Relaxed surfaces of AgIn3Te2Sb2 (Fmm2)

Miller indices refer to the conventional cell with roughly a = 9.1 Å, b = 9.1 Å, c = 12.8 Å. A slab's termination, or an adsorbate's site, needn't be the most stable one. Unless it was free, the lattice is the bulk crystal's, which may come from another functional.

A (010) slab (3 Ag, 9 In, 6 Sb and 6 Te atoms), relaxed in r2SCAN+rVV10 with the first 8 atoms held:
24
Lattice="7.8042 0 0 -2.5144 7.388 0 0 0 25.9629" pbc="T T F"
Sb 1.455 4.546 11.778
In -1.137 3.608 11.896
In 1.508 7.302 11.896
Sb 6.615 0.852 12.014
Te 2.662 0.927 14.185
In 2.533 3.774 14.185
Te 5.27 4.569 14.185
Ag -2.41 7.313 14.185
Sb 1.464 4.539 6.629
Sb 6.72 0.776 7.051
In -0.759 3.468 7.816
In 1.763 6.989 7.816
Ag 2.27 3.963 9.199
In 7.727 0.056 9.566
Te 2.636 1.038 9.647
Te 5.157 4.559 9.647
Sb 6.557 0.893 16.34
In -1.18 3.662 16.581
Sb 1.448 4.551 16.615
In 1.443 7.325 16.581
Ag 3.129 3.347 18.299
In -2.196 7.16 18.272
Te 2.801 0.742 19.031
Te 5.49 4.498 19.031

A (112) slab (5 Ag, 15 In, 10 Sb and 10 Te atoms), relaxed in r2SCAN+rVV10 with the first 8 atoms held:
40
Lattice="6.4497 0 0 0.0981 18.0954 0 0 0 23.6909" pbc="T T F"
In 6.499 17.852 11.723
Te 4.827 11.206 11.833
Te 4.823 2.125 11.865
In 6.425 4.48 11.927
Sb 4.909 6.784 11.851
Ag 6.45 8.991 11.913
In 6.474 13.528 11.927
Sb 4.79 15.713 11.968
Sb 4.618 2.103 6.638
Sb 4.619 11.222 6.766
Te 4.708 15.749 7.221
Te 4.756 6.638 7.278
In 5.958 4.137 7.832
In 6.107 9.178 7.835
Ag 5.908 13.324 7.811
In 5.974 0.023 7.854
Ag 3.714 2.119 9.239
In 3.358 11.179 9.241
Te 1.608 13.438 9.523
Sb 1.712 0.146 9.581
Te 1.695 4.24 9.614
In 3.225 15.813 9.605
In 3.163 6.72 9.652
Sb 1.62 9.023 9.755
In 3.316 6.338 14.11
Te 1.759 8.851 14.064
Sb 1.782 13.716 14.111
Te 1.705 17.842 14.105
In 3.194 11.324 14.226
In 3.203 2.204 14.339
Sb 1.408 4.336 14.319
Ag 3.667 15.757 14.457
In 5.974 8.981 15.705
In 6.106 13.375 15.827
In 5.965 18.042 15.877
Ag 5.751 4.135 15.996
Te 4.714 6.675 16.54
Sb 4.616 11.184 16.688
Sb 4.372 2.01 16.861
Te 4.935 15.645 16.921

A (001) slab (4 Ag, 12 In, 8 Sb and 8 Te atoms), relaxed in r2SCAN+rVV10 with the first 12 atoms held:
32
Lattice="9.0865 0 0 0 9.1559 0 0 0 27.0909" pbc="T T F"
Sb 0 2.171 12.22
Sb 4.543 2.407 12.22
Sb 4.543 6.749 12.22
Sb 0 6.985 12.22
In 4.543 0 13.545
In 0 4.578 13.545
Ag 0 0 13.812
Ag 4.543 4.578 13.812
Te 2.304 0 15.308
Te 6.783 0 15.308
Te 2.239 4.578 15.308
Te 6.847 4.578 15.308
In 0 0 6.583
Ag 4.543 0 8.52
Ag 0 4.578 8.689
Te 2.604 4.578 8.763
Te 6.482 4.578 8.763
Te 1.978 0 8.92
Te 7.108 0 8.92
In 2.263 2.4 10.596
In 6.824 2.4 10.596
In 2.263 6.756 10.596
In 6.824 6.756 10.596
In 2.168 2.339 17.092
In 6.919 2.339 17.092
In 2.168 6.817 17.092
In 6.919 6.817 17.092
Sb 4.543 1.9 18.683
Sb 4.543 7.256 18.683
Sb 0 3.113 18.811
Sb 0 6.043 18.811
In 4.543 4.578 18.901

A (112) slab (10 Ag, 30 In, 20 Sb and 20 Te atoms), relaxed in r2SCAN+rVV10 with the first 32 atoms held:
80
Lattice="6.4497 0 0 0.1961 36.1908 0 0 0 25.7081" pbc="T T F"
In 6.499 17.852 11.723
In 6.597 35.947 11.723
Te 4.827 11.206 11.833
Te 4.925 29.301 11.833
Te 4.823 2.125 11.865
In 6.425 4.48 11.927
Sb 4.909 6.784 11.851
Ag 6.45 8.991 11.913
In 6.474 13.528 11.927
Te 4.921 20.221 11.865
In 6.523 22.576 11.927
Sb 5.007 24.88 11.851
Ag 6.548 27.086 11.913
In 6.572 31.623 11.927
Sb 4.79 15.713 11.968
Sb 4.888 33.809 11.968
In 3.2 6.505 13.985
In 3.298 24.6 13.985
Te 1.623 8.874 14.126
Sb 1.708 13.533 14.113
Te 1.627 17.955 14.094
Te 1.721 26.97 14.126
Sb 1.807 31.629 14.113
Te 1.725 36.05 14.094
In 3.176 2.181 14.188
Sb 1.492 4.367 14.229
In 3.225 11.229 14.188
Ag 3.249 15.74 14.175
In 3.274 20.277 14.188
Sb 1.59 22.462 14.229
In 3.323 29.324 14.188
Ag 3.347 33.835 14.175
Sb 4.595 2.168 6.662
Sb 4.668 11.421 6.824
Sb 4.753 29.384 6.841
Te 4.842 16.098 7.198
Te 4.797 33.911 7.177
Te 4.757 6.754 7.256
Te 4.857 24.674 7.258
Sb 5.806 21.391 7.659
In 5.945 4.225 7.797
Ag 5.901 13.607 7.806
In 6.053 27.154 7.839
In 5.959 0.072 7.862
In 6.093 9.296 7.851
Ag 6 31.517 7.86
In 6.08 18.557 7.979
In 3.307 11.234 9.228
In 3.363 29.176 9.214
Ag 3.664 2.133 9.251
Ag 3.816 20.321 9.252
Te 1.625 13.52 9.536
In 3.324 15.869 9.545
Te 1.528 22.206 9.49
In 3.274 24.726 9.526
Te 1.716 31.531 9.548
Sb 1.711 0.128 9.581
Te 1.675 4.293 9.59
In 3.179 6.758 9.639
In 3.358 33.89 9.589
Sb 1.917 18.26 9.674
Sb 1.656 27.007 9.726
Sb 1.622 9.056 9.758
In 5.872 8.964 15.846
In 5.986 13.306 15.805
In 6.108 31.456 15.812
In 5.761 0.002 15.865
Ag 5.807 4.137 15.861
Ag 5.969 22.562 15.924
In 5.991 27.091 15.856
In 6.384 18.048 16.39
Te 4.626 6.617 16.462
Te 4.588 24.817 16.557
Te 4.772 15.751 16.693
Sb 4.657 20.215 16.735
Sb 4.602 29.301 16.746
Te 4.832 33.763 16.661
Sb 4.298 2.114 16.762
Sb 4.475 11.183 16.758
In 2.718 18.121 17.314

A (010) slab (5 Ag, 15 In, 10 Sb and 10 Te atoms), relaxed in r2SCAN+rVV10 with the first 16 atoms held:
40
Lattice="7.8042 0 0 -2.5144 7.388 0 0 0 35.1188" pbc="T T F"
Te 2.662 0.927 14.185
In 2.533 3.774 14.185
Te 5.27 4.569 14.185
Ag -2.41 7.313 14.185
Sb 6.615 0.852 16.356
In -1.137 3.608 16.474
In 1.508 7.302 16.474
Sb 1.455 4.546 16.592
In 7.692 0.08 18.763
Te 2.625 0.875 18.763
Ag 2.75 3.619 18.763
Te 5.307 4.621 18.763
Sb 1.455 4.546 20.934
In -1.137 3.608 21.052
In 1.508 7.302 21.052
Sb 6.615 0.852 21.17
Sb 1.46 4.542 6.552
Sb 6.741 0.761 6.971
In -0.74 3.446 7.764
In 1.789 6.978 7.764
Ag 2.304 3.938 9.099
In 7.767 0.026 9.47
Te 2.667 1.028 9.601
Te 5.176 4.532 9.601
Sb 1.48 4.528 11.677
Sb 6.686 0.801 11.934
In -1.141 3.58 11.878
In 1.533 7.314 11.878
Te 2.669 0.917 23.397
In 2.514 3.788 23.386
Te 5.282 4.566 23.397
Ag -2.439 7.334 23.389
Sb 6.55 0.898 25.551
In -1.165 3.665 25.794
Sb 1.464 4.539 25.839
In 1.445 7.311 25.794
Ag 3.143 3.337 27.525
In -2.192 7.157 27.472
Te 2.802 0.733 28.242
Te 5.499 4.5 28.242
